Relaxed structures: Zn0.75Cd0.25S/Zn0.25Cd0.75S on Zn0.5Cd0.5S(001)

Each layer is strained to the substrate's lattice, and an alloy is one quasirandom cell.

Bulk Zn0.75Cd0.25S, strained in its (001) plane (4 Cd, 16 S and 12 Zn atoms), relaxed in r2SCAN+rVV10:
32
Lattice="7.9436 0 0 0 7.9436 0 0 0 10.6419" pbc="T T T"
Zn 0.023 3.995 0.707
Cd 3.961 3.999 0.694
Zn 0.02 7.922 0.706
Zn 3.951 7.919 0.686
S 5.97 0 1.961
S 1.975 7.929 1.997
S 1.87 3.977 2.096
S 6.084 3.971 2.064
Zn 1.927 1.96 3.296
Zn 6.023 1.961 3.287
Zn 1.938 5.978 3.291
Zn 6.032 5.982 3.281
S 3.975 1.985 4.444
S 3.979 5.957 4.416
S 0.022 5.969 4.642
S 0.002 1.974 4.675
Zn 0.02 7.924 5.944
Zn 0.022 3.992 5.956
Cd 3.94 3.986 5.969
Cd 3.936 7.928 5.969
S 6.07 4.091 7.318
S 6.077 7.831 7.288
S 1.85 0.001 7.39
S 1.866 3.969 7.421
Zn 1.911 1.966 8.685
Cd 6.006 1.975 8.679
Zn 1.925 5.975 8.683
Zn 6.021 5.979 8.686
S 3.974 6.069 9.878
S 3.85 1.874 9.976
S 0.002 5.958 10.045
S 0.102 1.989 10.141

Bulk Zn0.25Cd0.75S, strained in its (001) plane (12 Cd, 16 S and 4 Zn atoms), relaxed in r2SCAN+rVV10:
32
Lattice="7.9436 0 0 0 7.9436 0 0 0 11.8136" pbc="T T T"
Zn 0.08 0.025 0.782
Cd 3.903 0.03 0.786
Cd 0.076 3.942 0.76
Cd 3.883 3.937 0.775
S 6.078 0.019 2.069
S 5.953 3.97 2.178
S 1.879 0.004 2.319
S 1.977 3.971 2.427
Zn 1.96 1.963 3.654
Cd 5.966 1.96 3.662
Zn 1.961 5.983 3.658
Cd 5.968 5.998 3.657
S 3.848 1.975 5.025
S 3.846 5.968 5.049
S 0.111 1.986 5.055
S 0.116 5.961 5.079
Cd 0.064 0.017 6.609
Cd 3.907 0.015 6.605
Cd 0.057 3.958 6.615
Cd 3.898 3.956 6.607
S 5.96 0 8.062
S 5.958 3.975 8.089
S 1.984 0.114 8.232
S 1.968 3.845 8.26
Cd 5.998 1.971 9.643
Cd 1.964 5.965 9.623
Cd 6.005 5.976 9.636
Zn 1.965 1.959 9.65
S 3.858 1.983 10.998
S 0.133 1.867 11.116
S 3.974 5.956 11.11
S 0.027 6.076 11.227

A superlattice of the two layers (22 Cd, 48 S and 26 Zn atoms), relaxed in r2SCAN:
96
Lattice="7.9436 0 0 0 7.9436 0 0 0 33.6833" pbc="T T T"
Zn 0.04 0.004 0.597
Zn 3.94 0.004 0.618
Zn 0.047 3.982 0.576
Cd 3.956 3.983 0.566
S 1.971 0.014 1.932
S 5.984 0.005 1.862
S 6.095 3.973 1.937
S 1.876 3.969 2.002
Zn 1.937 1.976 3.243
Zn 6.036 1.971 3.199
Zn 1.949 5.98 3.201
Zn 6.041 5.979 3.19
S 3.989 5.96 4.339
S 3.994 1.99 4.38
S 0.003 1.978 4.613
S 0.03 5.971 4.566
Zn 0.027 3.999 5.896
Cd 3.949 3.994 5.91
Zn 0.026 7.923 5.892
Cd 3.947 7.928 5.91
S 6.084 7.835 7.247
S 1.86 0.001 7.346
S 6.079 4.093 7.267
S 1.872 3.97 7.368
Cd 6.013 1.982 8.647
Zn 1.93 5.971 8.649
Zn 6.031 5.978 8.646
Zn 1.914 1.971 8.653
S 3.982 6.051 9.846
S 3.855 1.89 9.952
S 0.006 5.951 10.024
S 0.106 1.992 10.127
Zn 0.019 7.917 11.339
Zn 3.955 7.914 11.282
Zn 0.021 3.996 11.359
Cd 3.97 4.002 11.353
S 1.998 7.911 12.606
S 5.951 7.933 12.587
S 1.871 3.983 12.764
S 6.087 3.972 12.75
Zn 1.954 1.928 13.922
Zn 6.002 1.93 13.951
Zn 1.954 5.997 13.966
Zn 6.002 6.004 13.967
S 3.961 1.969 15.137
S 3.967 5.963 15.154
S 0.026 1.841 15.279
S 0.019 6.089 15.295
Cd 3.912 0 16.724
Cd 0.046 3.961 16.68
Cd 3.898 3.961 16.691
Zn 0.043 7.941 16.743
S 5.945 3.982 18.136
S 6.06 7.93 18.052
S 1.973 3.971 18.341
S 1.874 7.937 18.252
Zn 1.955 1.964 19.595
Cd 5.957 1.96 19.614
Zn 1.956 5.972 19.609
Cd 5.959 5.98 19.659
S 0.107 1.982 21.014
S 3.837 1.971 20.988
S 3.826 5.963 21.031
S 0.123 5.956 21.059
Cd 0.057 0.019 22.595
Cd 3.898 0.017 22.592
Cd 0.047 3.948 22.598
Cd 3.889 3.945 22.59
S 5.947 3.974 24.081
S 5.951 7.943 24.062
S 1.977 0.112 24.232
S 1.961 3.842 24.251
Cd 1.967 5.958 25.63
Cd 5.992 5.971 25.648
Zn 1.962 1.962 25.656
Cd 5.982 1.974 25.652
S 3.846 1.991 27.025
S 0.127 1.886 27.123
S 3.967 5.948 27.144
S 0.024 6.06 27.239
Zn 0.074 0.028 28.584
Cd 3.886 0.032 28.633
Cd 0.078 3.942 28.627
Cd 3.875 3.935 28.647
S 6.084 0.04 29.883
S 5.953 3.96 30.056
S 1.847 0.015 30.157
S 1.973 3.973 30.326
Zn 1.944 1.946 31.547
Cd 6.002 1.939 31.537
Zn 1.944 6.015 31.538
Cd 6.002 6.029 31.48
S 3.867 1.855 32.88
S 3.876 6.103 32.864
S 0.111 1.983 33.002
S 0.1 5.974 32.986
